Relaxed structures: Pm-3n Nb3Pt(110) on Ima2 Ca2Al2O5(010)

2 cells of Nb3Pt(110) on 1 of Ca2Al2O5(010), with [001] along [001]; the film is strained by +1.1% and −1.5% in the plane and +0.7% along its normal. The learned potential PET-MAD placed the film on the substrate, for up to three pairs of terminations. DFT then relaxed up to 6 Å on each side of the interface, with the rest of the substrate held and the rest of the film rigid, and the same atoms of each slab alone.

The interface (28 Al, 28 Ca, 48 Nb, 70 O and 16 Pt atoms), relaxed in r2SCAN+rVV10:
190
Lattice="5.2142 0 0 0 14.3772 0 0 0 46.08" pbc="T T F"
O 1.18 7.242 6.551
O 1.181 14.325 6.552
O 0.648 10.782 6.897
O 2.862 2.013 7.296
O 2.862 5.177 7.289
Al 2.284 10.78 7.326
Ca 5.212 1.569 7.424
Ca 5.211 5.621 7.412
Ca 5.213 8.822 7.637
Ca 5.213 12.743 7.637
Al 2.467 0.213 7.716
Al 2.467 6.979 7.715
O 2.881 9.244 7.821
O 2.881 12.314 7.824
Al 2.478 3.597 7.95
O 0.705 3.598 8.298
O 3.99 0.144 8.816
O 3.99 7.039 8.818
O 1.393 0.234 9.124
O 1.393 6.954 9.124
O 3.278 3.597 9.542
Al 5.033 3.596 9.876
O 0.16 9.209 9.986
O 0.159 12.358 9.986
Ca 2.641 8.728 10.135
Ca 2.642 12.837 10.134
Al 0.059 7.196 10.311
Al 0.059 14.366 10.312
Ca 2.648 1.59 10.476
Ca 2.646 5.601 10.477
O 0.1 2.046 10.622
O 0.103 5.143 10.627
Al 5.027 10.783 10.683
O 3.263 10.783 11.027
O 3.935 7.336 11.597
O 3.934 14.229 11.596
O 1.328 7.34 11.713
O 1.328 14.226 11.713
O 0.645 10.783 12.267
Al 2.401 10.783 12.598
O 2.733 2.027 12.704
O 2.733 5.162 12.704
Ca 0.016 1.544 12.872
Ca 0.016 5.645 12.872
Al 2.657 0 13
Al 2.657 7.189 13
Ca 0.016 8.732 13.128
Ca 0.016 12.834 13.128
O 2.733 9.216 13.295
O 2.733 12.35 13.295
Al 2.401 3.594 13.401
O 0.645 3.594 13.732
O 1.347 0.146 14.335
O 1.347 7.043 14.335
O 3.955 0.146 14.36
O 3.955 7.043 14.36
O 3.252 3.594 14.963
Al 5.008 3.594 15.294
O 0.126 9.216 15.4
O 0.126 12.35 15.4
Ca 2.623 8.732 15.567
Ca 2.623 12.834 15.567
Al 0.05 0 15.695
Al 0.05 7.189 15.695
Ca 2.623 1.544 15.824
Ca 2.623 5.645 15.824
O 0.126 2.027 15.991
O 0.126 5.162 15.991
Al 5.008 10.783 16.097
O 3.252 10.783 16.428
O 3.955 7.335 17.03
O 3.955 14.231 17.03
O 1.347 7.335 17.056
O 1.347 14.231 17.056
O 0.645 10.783 17.658
Al 2.401 10.783 17.99
O 2.733 2.027 18.095
O 2.733 5.162 18.095
Ca 0.016 1.544 18.263
Ca 0.016 5.645 18.263
Al 2.657 0 18.391
Al 2.657 7.189 18.391
Ca 0.016 8.732 18.519
Ca 0.016 12.834 18.519
O 2.733 9.216 18.686
O 2.733 12.35 18.686
Al 2.401 3.594 18.792
O 0.645 3.594 19.124
O 1.361 0.165 19.744
O 1.343 7.023 19.721
O 3.956 7.035 19.738
O 3.956 0.167 19.755
O 3.251 3.573 20.35
Al 5.003 3.595 20.668
O 0.098 12.408 20.745
O 0.186 9.272 20.805
Ca 2.602 8.757 20.948
Ca 2.641 12.811 20.97
Al 0.057 0.006 21.099
Al 0.039 7.076 21.06
Ca 2.605 5.581 21.193
Ca 2.613 1.563 21.295
O 0.146 2.056 21.387
O 0.107 5.149 21.391
Al 5.064 10.861 21.474
O 3.338 10.732 21.897
O 1.289 7.294 22.421
O 3.928 7.316 22.362
O 3.969 14.314 22.418
O 1.342 14.207 22.477
O 0.767 10.927 22.997
O 2.78 5.151 23.437
Al 2.477 10.788 23.494
Ca 0.046 1.921 23.635
Al 2.618 7.082 23.615
Ca 5.153 8.887 23.552
O 2.568 2.094 23.69
Al 2.69 14.222 23.696
Ca 5.192 5.616 23.771
O 2.694 9.087 24.031
O 2.96 12.371 24.039
Ca 0.02 12.868 24.12
Al 2.507 3.711 24.602
O 0.707 3.897 24.947
O 1.656 6.881 25.151
O 1.662 14.198 25.216
Nb 3.153 8.415 26.131
Nb 3.235 1.235 26.177
Nb 0.538 1.006 26.515
Nb 0.487 8.112 26.454
Nb 4.508 3.782 26.687
Nb 2.014 5.481 26.814
Nb 1.904 12.749 26.867
Nb 4.669 10.966 27.061
Pt 4.375 6.331 27.821
Pt 1.968 10.125 27.818
Pt 4.391 13.6 27.858
Pt 1.88 2.92 27.985
Nb 1.862 0.095 28.809
Nb 4.439 2.067 28.825
Nb 1.855 7.274 28.774
Nb 4.5 9.182 28.839
Nb 0.535 4.707 29.666
Nb 3.148 4.662 29.731
Nb 0.56 11.857 29.708
Nb 3.17 11.846 29.751
Nb 4.477 0.16 30.617
Nb 1.857 1.939 30.633
Nb 4.449 7.338 30.625
Nb 1.846 9.161 30.603
Pt 4.47 2.86 31.551
Pt 1.86 6.452 31.556
Pt 4.47 10.049 31.551
Pt 1.86 13.641 31.556
Nb 1.862 3.76 32.477
Nb 4.468 5.554 32.467
Nb 1.862 10.948 32.477
Nb 4.468 12.743 32.467
Nb 0.557 1.059 33.389
Nb 3.166 1.065 33.391
Nb 0.557 8.248 33.389
Nb 3.166 8.253 33.391
Nb 4.473 3.755 34.305
Nb 1.858 5.559 34.315
Nb 4.473 10.944 34.305
Nb 1.858 12.748 34.315
Pt 1.861 2.846 35.207
Pt 4.469 6.467 35.201
Pt 1.861 10.035 35.207
Pt 4.469 13.656 35.201
Nb 1.856 0.218 36.168
Nb 4.463 1.904 36.154
Nb 1.856 7.407 36.168
Nb 4.463 9.093 36.154
Nb 0.562 4.655 36.986
Nb 3.17 4.662 36.985
Nb 0.562 11.843 36.986
Nb 3.17 11.85 36.985
Nb 4.465 0.128 38.009
Nb 1.853 1.999 38.017
Nb 4.465 7.316 38.009
Nb 1.853 9.187 38.017
Pt 4.469 2.88 38.763
Pt 1.868 6.424 38.771
Pt 4.469 10.069 38.763
Pt 1.868 13.613 38.771
Nb 1.88 3.844 39.622
Nb 4.492 5.457 39.614
Nb 1.88 11.033 39.622
Nb 4.492 12.645 39.614

The strained slab of Pm-3n Nb3Pt(110) alone (48 Nb and 16 Pt atoms), relaxed in r2SCAN+rVV10:
64
Lattice="5.2142 0 0 0 14.3772 0 0 0 26.88" pbc="T T F"
Nb 0.573 1.13 6.798
Nb 3.179 1.13 6.798
Nb 0.573 8.318 6.797
Nb 3.178 8.319 6.798
Nb 4.482 3.829 7.481
Nb 1.875 5.62 7.48
Nb 4.481 11.017 7.481
Nb 1.875 12.808 7.481
Pt 1.875 3.016 8.25
Pt 4.482 6.433 8.248
Pt 1.873 10.204 8.25
Pt 4.482 13.621 8.248
Nb 1.875 0.207 9.274
Nb 4.482 2.05 9.271
Nb 1.875 7.396 9.274
Nb 4.481 9.239 9.271
Nb 0.571 4.724 10.192
Nb 3.179 4.723 10.193
Nb 0.571 11.913 10.192
Nb 3.178 11.912 10.193
Nb 4.482 0.217 11.068
Nb 1.876 2.043 11.07
Nb 4.482 7.406 11.068
Nb 1.876 9.232 11.07
Pt 4.484 2.927 12.013
Pt 1.874 6.519 12.019
Pt 4.484 10.115 12.013
Pt 1.874 13.708 12.019
Nb 1.876 3.826 12.94
Nb 4.482 5.621 12.93
Nb 1.876 11.015 12.94
Nb 4.482 12.81 12.93
Nb 0.571 1.126 13.852
Nb 3.18 1.131 13.853
Nb 0.571 8.315 13.852
Nb 3.18 8.32 13.853
Nb 4.487 3.822 14.768
Nb 1.872 5.626 14.778
Nb 4.487 11.01 14.768
Nb 1.872 12.815 14.778
Pt 1.875 2.913 15.67
Pt 4.483 6.534 15.664
Pt 1.875 10.101 15.67
Pt 4.483 13.723 15.664
Nb 1.87 0.285 16.631
Nb 4.476 1.971 16.617
Nb 1.87 7.473 16.631
Nb 4.476 9.159 16.617
Nb 0.576 4.721 17.449
Nb 3.184 4.728 17.448
Nb 0.576 11.91 17.449
Nb 3.184 11.917 17.448
Nb 4.479 0.195 18.471
Nb 1.867 2.065 18.48
Nb 4.479 7.383 18.471
Nb 1.867 9.254 18.48
Pt 4.483 2.947 19.226
Pt 1.882 6.491 19.234
Pt 4.483 10.136 19.226
Pt 1.882 13.68 19.234
Nb 1.894 3.911 20.085
Nb 4.506 5.524 20.077
Nb 1.894 11.099 20.085
Nb 4.506 12.712 20.077

The interface (28 Al, 28 Ca, 48 Nb, 70 O and 16 Pt atoms), relaxed in r2SCAN+rVV10:
190
Lattice="5.2142 0 0 0 14.3772 0 0 0 48" pbc="T T F"
O 1.18 7.242 7.293
O 1.181 14.325 7.294
O 0.648 10.782 7.639
O 2.862 2.013 8.038
O 2.862 5.177 8.031
Al 2.284 10.78 8.068
Ca 5.212 1.569 8.166
Ca 5.211 5.621 8.154
Ca 5.213 8.822 8.379
Ca 5.213 12.743 8.379
Al 2.467 0.213 8.458
Al 2.467 6.979 8.457
O 2.881 9.244 8.563
O 2.881 12.314 8.566
Al 2.478 3.597 8.692
O 0.705 3.598 9.04
O 3.99 0.144 9.558
O 3.99 7.039 9.56
O 1.393 0.234 9.866
O 1.393 6.954 9.866
O 3.278 3.597 10.284
Al 5.033 3.596 10.618
O 0.16 9.209 10.728
O 0.159 12.358 10.728
Ca 2.641 8.728 10.877
Ca 2.642 12.837 10.876
Al 0.059 7.196 11.053
Al 0.059 14.366 11.054
Ca 2.648 1.59 11.218
Ca 2.646 5.601 11.219
O 0.1 2.046 11.364
O 0.103 5.143 11.369
Al 5.027 10.783 11.425
O 3.263 10.783 11.769
O 3.935 7.336 12.339
O 3.934 14.229 12.338
O 1.328 7.34 12.455
O 1.328 14.226 12.455
O 0.645 10.783 13.009
Al 2.401 10.783 13.34
O 2.733 2.027 13.446
O 2.733 5.162 13.446
Ca 0.016 1.544 13.614
Ca 0.016 5.645 13.614
Al 2.657 0 13.742
Al 2.657 7.189 13.742
Ca 0.016 8.732 13.87
Ca 0.016 12.834 13.87
O 2.733 9.216 14.037
O 2.733 12.35 14.037
Al 2.401 3.594 14.143
O 0.645 3.594 14.474
O 1.347 0.146 15.077
O 3.955 0.146 15.102
O 1.347 7.043 15.077
O 3.955 7.043 15.102
O 3.252 3.594 15.705
Al 5.008 3.594 16.036
O 0.126 9.216 16.142
O 0.126 12.35 16.142
Ca 2.623 8.732 16.309
Ca 2.623 12.834 16.309
Al 0.05 0 16.437
Al 0.05 7.189 16.437
Ca 2.623 1.544 16.566
Ca 2.623 5.645 16.566
O 0.126 2.027 16.733
O 0.126 5.162 16.733
Al 5.008 10.783 16.839
O 3.252 10.783 17.17
O 1.347 7.335 17.798
O 3.955 7.335 17.772
O 1.347 14.231 17.798
O 3.955 14.231 17.772
O 0.645 10.783 18.4
Al 2.401 10.783 18.732
O 2.733 2.027 18.837
O 2.733 5.162 18.837
Ca 0.016 1.544 19.005
Ca 0.016 5.645 19.005
Al 2.657 0 19.133
Al 2.657 7.189 19.133
Ca 0.016 8.732 19.261
Ca 0.016 12.834 19.261
O 2.733 9.216 19.428
O 2.733 12.35 19.428
Al 2.401 3.594 19.534
O 0.645 3.594 19.866
O 1.33 0.147 20.421
O 1.313 7.045 20.416
O 3.946 0.145 20.475
O 3.913 7.076 20.59
O 3.255 3.587 21.086
Al 5.012 3.61 21.426
O 0.121 12.36 21.513
Ca 2.637 8.816 21.707
O 0.139 9.268 21.718
Ca 2.644 12.82 21.691
Al 0.029 14.335 21.802
Ca 2.576 1.564 21.943
Ca 2.599 5.571 21.866
Al 0.062 7.025 21.857
O 0.108 5.192 22.042
O 0.177 2.076 22.106
Al 5.114 10.893 22.416
O 3.353 10.796 22.747
O 1.424 7.305 23.018
O 1.342 14.251 23.032
O 3.905 0.017 23.102
O 3.95 7.164 23.509
O 0.887 10.899 23.953
Ca 5.171 1.507 24.273
Al 2.429 6.721 24.34
Al 2.522 14.324 24.339
Ca 0.05 8.765 24.417
Al 2.628 11.087 24.356
O 2.65 1.964 24.496
O 2.56 4.973 24.596
O 3.046 12.681 24.856
O 3.55 9.988 25.39
O 0.262 3.384 25.488
Al 2.114 3.424 25.481
O 1.227 0.037 25.643
O 1.371 7.315 25.588
Ca 4.942 5.551 25.694
Ca 5.181 12.547 25.82
Nb 1.796 0.842 27.336
Nb 4.605 2.642 27.295
Nb 4.003 9.723 27.321
Nb 1.551 8.096 27.409
Pt 2.001 3.48 28.122
Pt 4.27 0.034 28.295
Pt 4.233 7.212 28.287
Pt 1.493 10.652 28.306
Nb 4.43 4.447 29.066
Nb 1.701 6.188 29.065
Nb 4.198 11.633 29.081
Nb 1.654 13.382 29.084
Nb 0.456 1.801 29.97
Nb 3.053 1.752 30.079
Nb 0.325 8.921 30.103
Nb 2.93 8.943 30.097
Nb 1.739 4.432 30.902
Nb 4.303 13.397 30.931
Nb 4.286 6.193 30.951
Nb 1.652 11.661 30.956
Pt 1.675 7.101 31.845
Pt 1.681 14.323 31.837
Pt 4.327 3.537 31.862
Pt 4.273 10.742 31.871
Nb 4.292 0.84 32.777
Nb 1.684 2.635 32.767
Nb 4.292 8.029 32.777
Nb 1.684 9.823 32.767
Nb 0.382 5.334 33.69
Nb 2.987 5.328 33.689
Nb 0.382 12.523 33.69
Nb 2.987 12.517 33.689
Nb 1.689 0.836 34.605
Nb 4.289 2.64 34.615
Nb 1.689 8.024 34.605
Nb 4.289 9.828 34.615
Pt 1.686 3.535 35.524
Pt 4.291 7.127 35.53
Pt 1.686 10.723 35.524
Pt 4.291 14.316 35.53
Nb 4.288 4.423 36.467
Nb 1.676 6.241 36.462
Nb 4.288 11.612 36.467
Nb 1.676 13.43 36.462
Nb 0.387 1.739 37.335
Nb 2.993 1.73 37.333
Nb 0.387 8.928 37.335
Nb 2.993 8.919 37.333
Nb 1.683 4.392 38.259
Nb 4.285 6.264 38.264
Nb 1.683 11.581 38.259
Nb 4.285 13.452 38.264
Pt 1.676 0.022 39.231
Pt 4.29 3.444 39.233
Pt 1.676 7.21 39.231
Pt 4.29 10.633 39.233
Nb 1.694 2.602 40.05
Nb 1.694 9.791 40.05
Nb 4.29 0.86 40.057
Nb 4.29 8.049 40.057
Nb 0.383 5.322 40.749
Nb 0.383 12.51 40.749
Nb 2.989 5.333 40.752
Nb 2.989 12.521 40.752

The strained slab of Pm-3n Nb3Pt(110) alone (48 Nb and 16 Pt atoms), relaxed in r2SCAN+rVV10:
64
Lattice="5.2142 0 0 0 14.3772 0 0 0 26.88" pbc="T T F"
Nb 1.596 0.881 6.789
Nb 4.257 2.632 6.79
Nb 1.665 8.069 6.786
Nb 4.225 9.822 6.788
Pt 4.231 0.044 7.642
Pt 1.657 3.466 7.643
Pt 4.271 7.237 7.641
Pt 1.633 10.653 7.641
Nb 4.268 4.498 8.407
Nb 1.661 6.207 8.405
Nb 4.251 11.684 8.409
Nb 1.643 13.394 8.404
Nb 0.351 1.753 9.403
Nb 2.959 1.759 9.407
Nb 0.349 8.944 9.407
Nb 2.956 8.946 9.404
Nb 1.653 4.482 10.291
Nb 4.262 6.221 10.293
Nb 1.653 11.671 10.291
Nb 4.257 13.41 10.294
Pt 4.262 3.554 11.18
Pt 1.655 7.147 11.179
Pt 4.261 10.743 11.181
Pt 1.654 14.335 11.178
Nb 4.26 0.859 12.114
Nb 1.652 2.654 12.103
Nb 4.26 8.048 12.114
Nb 1.652 9.842 12.103
Nb 2.955 5.347 13.026
Nb 0.35 5.353 13.027
Nb 0.35 12.541 13.027
Nb 2.955 12.536 13.026
Nb 1.657 0.854 13.942
Nb 1.657 8.043 13.942
Nb 4.256 2.659 13.952
Nb 4.256 9.847 13.952
Pt 1.654 3.554 14.861
Pt 4.259 7.146 14.866
Pt 1.654 10.742 14.861
Pt 4.259 14.335 14.866
Nb 4.256 4.442 15.804
Nb 1.644 6.26 15.799
Nb 4.256 11.631 15.804
Nb 1.644 13.448 15.799
Nb 2.961 1.749 16.67
Nb 0.355 1.758 16.672
Nb 0.355 8.946 16.672
Nb 2.961 8.938 16.67
Nb 1.651 4.411 17.596
Nb 4.253 6.283 17.601
Nb 1.651 11.6 17.596
Nb 4.253 13.471 17.601
Pt 1.644 0.041 18.568
Pt 4.258 3.463 18.569
Pt 1.644 7.229 18.568
Pt 4.258 10.652 18.569
Nb 4.258 0.879 19.394
Nb 1.662 2.621 19.386
Nb 4.258 8.068 19.394
Nb 1.662 9.809 19.386
Nb 0.351 5.34 20.085
Nb 2.957 5.351 20.088
Nb 0.351 12.529 20.085
Nb 2.957 12.54 20.088

The interface (28 Al, 28 Ca, 48 Nb, 70 O and 16 Pt atoms), relaxed in r2SCAN+rVV10:
190
Lattice="5.2142 0 0 0 14.3772 0 0 0 46.08" pbc="T T F"
O 1.18 7.242 6.549
O 1.181 14.325 6.55
O 0.648 10.782 6.895
O 2.862 2.013 7.294
O 2.862 5.177 7.287
Al 2.284 10.78 7.324
Ca 5.212 1.569 7.422
Ca 5.211 5.621 7.41
Ca 5.213 8.822 7.635
Ca 5.213 12.743 7.635
Al 2.467 0.213 7.714
Al 2.467 6.979 7.713
O 2.881 9.244 7.819
O 2.881 12.314 7.822
Al 2.478 3.597 7.948
O 0.705 3.598 8.296
O 3.99 0.144 8.814
O 3.99 7.039 8.816
O 1.393 0.234 9.122
O 1.393 6.954 9.122
O 3.278 3.597 9.54
Al 5.033 3.596 9.874
O 0.16 9.209 9.984
O 0.159 12.358 9.984
Ca 2.641 8.728 10.133
Ca 2.642 12.837 10.132
Al 0.059 7.196 10.309
Al 0.059 14.366 10.31
Ca 2.648 1.59 10.474
Ca 2.646 5.601 10.475
O 0.1 2.046 10.62
O 0.103 5.143 10.625
Al 5.027 10.783 10.681
O 3.263 10.783 11.025
O 3.935 7.336 11.595
O 3.934 14.229 11.594
O 1.328 7.34 11.711
O 1.328 14.226 11.711
O 0.645 10.783 12.265
Al 2.401 10.783 12.596
O 2.733 2.027 12.702
O 2.733 5.162 12.702
Ca 0.016 1.544 12.87
Ca 0.016 5.645 12.87
Al 2.657 0 12.998
Al 2.657 7.189 12.998
Ca 0.016 8.732 13.126
Ca 0.016 12.834 13.126
O 2.733 9.216 13.293
O 2.733 12.35 13.293
Al 2.401 3.594 13.399
O 0.645 3.594 13.73
O 1.347 0.146 14.333
O 1.347 7.043 14.333
O 3.955 0.146 14.358
O 3.955 7.043 14.358
O 3.252 3.594 14.961
Al 5.008 3.594 15.292
O 0.126 9.216 15.398
O 0.126 12.35 15.398
Ca 2.623 8.732 15.565
Ca 2.623 12.834 15.565
Al 0.05 0 15.693
Al 0.05 7.189 15.693
Ca 2.623 1.544 15.822
Ca 2.623 5.645 15.822
O 0.126 2.027 15.989
O 0.126 5.162 15.989
Al 5.008 10.783 16.095
O 3.252 10.783 16.426
O 3.955 7.335 17.028
O 3.955 14.231 17.028
O 1.347 7.335 17.054
O 1.347 14.231 17.054
O 0.645 10.783 17.656
Al 2.401 10.783 17.988
O 2.733 2.027 18.093
O 2.733 5.162 18.093
Ca 0.016 1.544 18.261
Ca 0.016 5.645 18.261
Al 2.657 0 18.389
Al 2.657 7.189 18.389
Ca 0.016 8.732 18.517
Ca 0.016 12.834 18.517
O 2.733 9.216 18.684
O 2.733 12.35 18.684
Al 2.401 3.594 18.79
O 0.645 3.594 19.122
O 1.337 0.157 19.706
O 1.344 7.052 19.692
O 3.936 0.138 19.778
O 3.948 7.058 19.75
O 3.255 3.589 20.345
Al 5.014 3.58 20.699
O 0.135 9.254 20.765
O 0.143 12.372 20.803
Ca 2.621 12.813 20.944
Ca 2.65 8.776 20.972
Al 0.051 0.029 21.093
Ca 2.604 1.578 21.138
Al 0.063 7.179 21.057
Ca 2.632 5.637 21.174
O 0.129 5.172 21.313
O 0.093 1.984 21.372
Al 5.064 10.797 21.52
O 3.325 10.854 21.926
O 1.361 7.308 22.343
O 4.009 7.319 22.421
O 1.372 14.23 22.403
O 3.957 14.205 22.514
O 0.77 10.801 23.056
O 2.779 2.09 23.455
O 2.852 5.189 23.493
Al 2.495 10.656 23.504
Ca 5.181 5.632 23.587
Al 2.615 7.207 23.615
Al 2.604 0.26 23.659
Ca 5.159 1.627 23.786
O 2.788 9.019 23.919
Ca 5.202 12.795 23.902
O 0.569 3.635 24.04
Ca 0.026 8.823 24.124
Al 2.324 3.649 24.219
O 3.086 11.954 24.518
O 1.361 7.029 24.967
O 1.388 14.375 24.968
Pt 3.421 0.312 26.206
Pt 0.878 3.946 26.3
Pt 3.411 7.396 26.276
Pt 0.605 11.149 26.41
Nb 3.218 11.854 26.567
Nb 0.656 6.822 26.79
Nb 0.667 14.083 26.846
Nb 3.39 4.705 26.983
Nb 1.939 2.13 27.913
Nb 4.526 2.13 27.851
Nb 1.946 9.305 27.899
Nb 4.528 9.329 27.895
Nb 0.647 4.878 28.75
Nb 3.213 6.554 28.822
Nb 0.636 12.102 28.799
Nb 3.209 13.713 28.757
Pt 3.242 11.105 29.635
Pt 0.615 0.337 29.688
Pt 3.248 3.915 29.709
Pt 0.609 7.504 29.672
Nb 3.244 1.201 30.555
Nb 0.628 3.033 30.569
Nb 3.232 8.403 30.582
Nb 0.634 10.228 30.553
Nb 1.929 5.715 31.502
Nb 4.538 5.72 31.503
Nb 1.929 12.903 31.502
Nb 4.538 12.909 31.503
Nb 0.63 1.222 32.418
Nb 3.23 3.026 32.428
Nb 0.63 8.411 32.418
Nb 3.23 10.215 32.428
Pt 3.232 0.325 33.343
Pt 0.627 3.921 33.337
Pt 3.232 7.514 33.343
Pt 0.627 11.11 33.337
Nb 3.234 4.821 34.264
Nb 0.625 6.615 34.253
Nb 3.234 12.01 34.264
Nb 0.625 13.804 34.253
Nb 1.932 2.121 35.163
Nb 4.54 2.121 35.161
Nb 1.932 9.309 35.163
Nb 4.54 9.31 35.161
Nb 0.624 4.802 36.124
Nb 3.227 6.633 36.129
Nb 0.624 11.991 36.124
Nb 3.227 13.822 36.129
Pt 0.626 0.378 36.899
Pt 3.234 3.864 36.899
Pt 0.626 7.567 36.899
Pt 3.234 11.053 36.899
Nb 3.234 1.233 38.059
Nb 0.627 3.01 38.055
Nb 3.234 8.422 38.059
Nb 0.627 10.198 38.055
Nb 1.928 5.714 38.704
Nb 4.537 5.716 38.708
Nb 1.928 12.902 38.704
Nb 4.537 12.905 38.708
Nb 0.625 1.064 39.584
Nb 3.231 3.184 39.586
Nb 0.625 8.252 39.584
Nb 3.231 10.373 39.586

The strained slab of Pm-3n Nb3Pt(110) alone (48 Nb and 16 Pt atoms), relaxed in r2SCAN+rVV10:
64
Lattice="5.2142 0 0 0 14.3772 0 0 0 26.88" pbc="T T F"
Pt 3.257 0.213 6.815
Pt 0.651 4.098 6.814
Pt 3.258 7.402 6.815
Pt 0.649 11.286 6.814
Nb 3.26 4.702 7.341
Nb 0.653 6.796 7.339
Nb 3.258 11.89 7.341
Nb 0.652 13.984 7.339
Nb 1.955 2.157 8.373
Nb 4.562 2.153 8.374
Nb 1.955 9.345 8.373
Nb 4.562 9.342 8.373
Nb 0.65 4.965 9.248
Nb 3.258 6.534 9.249
Nb 0.65 12.153 9.248
Nb 3.257 13.723 9.249
Pt 0.65 0.376 10.168
Pt 3.257 3.934 10.17
Pt 0.65 7.564 10.167
Pt 3.257 11.122 10.17
Nb 0.646 3.075 11.05
Nb 0.646 10.263 11.05
Nb 3.254 1.235 11.052
Nb 3.255 8.424 11.052
Nb 1.954 5.746 11.985
Nb 4.563 5.752 11.986
Nb 1.954 12.935 11.985
Nb 4.563 12.941 11.986
Nb 0.655 1.254 12.901
Nb 3.255 3.058 12.911
Nb 0.655 8.442 12.901
Nb 3.255 10.246 12.911
Pt 3.257 0.357 13.825
Pt 0.652 3.953 13.82
Pt 3.257 7.545 13.825
Pt 0.652 11.141 13.82
Nb 3.259 4.853 14.746
Nb 0.65 6.647 14.736
Nb 3.259 12.041 14.746
Nb 0.65 13.836 14.736
Nb 1.957 2.152 15.646
Nb 4.565 2.153 15.644
Nb 1.957 9.341 15.646
Nb 4.565 9.341 15.644
Nb 0.648 4.834 16.607
Nb 3.252 6.665 16.611
Nb 0.648 12.022 16.607
Nb 3.252 13.853 16.611
Pt 0.651 0.41 17.382
Pt 3.259 3.896 17.381
Pt 0.651 7.599 17.382
Pt 3.259 11.085 17.381
Nb 3.259 1.265 18.542
Nb 0.652 3.041 18.537
Nb 3.259 8.454 18.542
Nb 0.652 10.23 18.537
Nb 1.953 5.745 19.187
Nb 4.562 5.748 19.191
Nb 1.953 12.934 19.187
Nb 4.562 12.937 19.191
Nb 0.65 1.095 20.066
Nb 3.256 3.216 20.069
Nb 0.65 8.284 20.066
Nb 3.256 10.404 20.069
